Relaxed surfaces of Li2NiSi (F-43m)

Miller indices refer to the conventional cell with roughly a = 5.7 Å. A slab's termination, or an adsorbate's site, needn't be the most stable one. Unless it was free, the lattice is the bulk crystal's, which may come from another functional.

A (111) slab (6 Li, 3 Ni and 3 Si atoms), relaxed in RPBE with the first 7 atoms held:
12
Lattice="4.0793 0 0 -2.0397 3.5328 0 0 0 23.2196" pbc="T T F"
Li 0 0 5.593
Si 0 2.355 6.718
Ni 2.04 1.178 7.213
Li 0 0 8.242
Li 0 2.355 9.111
Si 2.04 1.178 9.943
Ni 0 0 10.776
Li 0 2.355 11.504
Li 2.04 1.178 12.489
Si 0 0 13.493
Ni 0 2.355 13.853
Li 2.04 1.178 15.077

A (111) slab with CO added as an adsorbate (1 C, 18 Li, 9 Ni, 1 O and 9 Si atoms), relaxed in RPBE with the first 21 atoms held:
38
Lattice="0 7.0656 0 -6.119 3.5328 0 0 0 23.2196" pbc="T T F"
Li 0 0 5.593
Li -2.04 3.533 5.593
Li -4.079 7.066 5.593
Si -4.079 2.355 6.718
Si 0 2.355 6.718
Si -2.04 5.888 6.718
Ni -2.04 1.178 7.213
Ni -4.079 4.71 7.213
Ni 0 4.71 7.213
Li 0 0 8.242
Li -2.04 3.533 8.242
Li -4.079 7.066 8.242
Li -4.079 2.355 9.111
Li 0 2.355 9.111
Li -2.04 5.888 9.111
Si -2.04 1.178 9.943
Si -4.079 4.71 9.943
Si 0 4.71 9.943
Ni 0 0 10.776
Ni -2.04 3.533 10.776
Ni -4.079 7.066 10.776
Li 0 2.355 11.477
Li -2.04 5.888 11.477
Li -4.079 2.355 11.66
Li -2.061 1.19 12.499
Li -4.079 4.686 12.499
Li -6.098 8.255 12.499
Si -0.016 0.009 13.44
Si -2.024 3.542 13.44
Si -4.079 7.047 13.44
Ni 0 2.355 13.783
Ni -2.04 5.888 13.783
Ni -4.079 2.355 14.202
Li -1.986 1.147 15.083
Li -0.054 4.679 15.083
Li -4.079 4.772 15.083
C -4.079 2.355 15.951
O -4.079 2.355 17.139
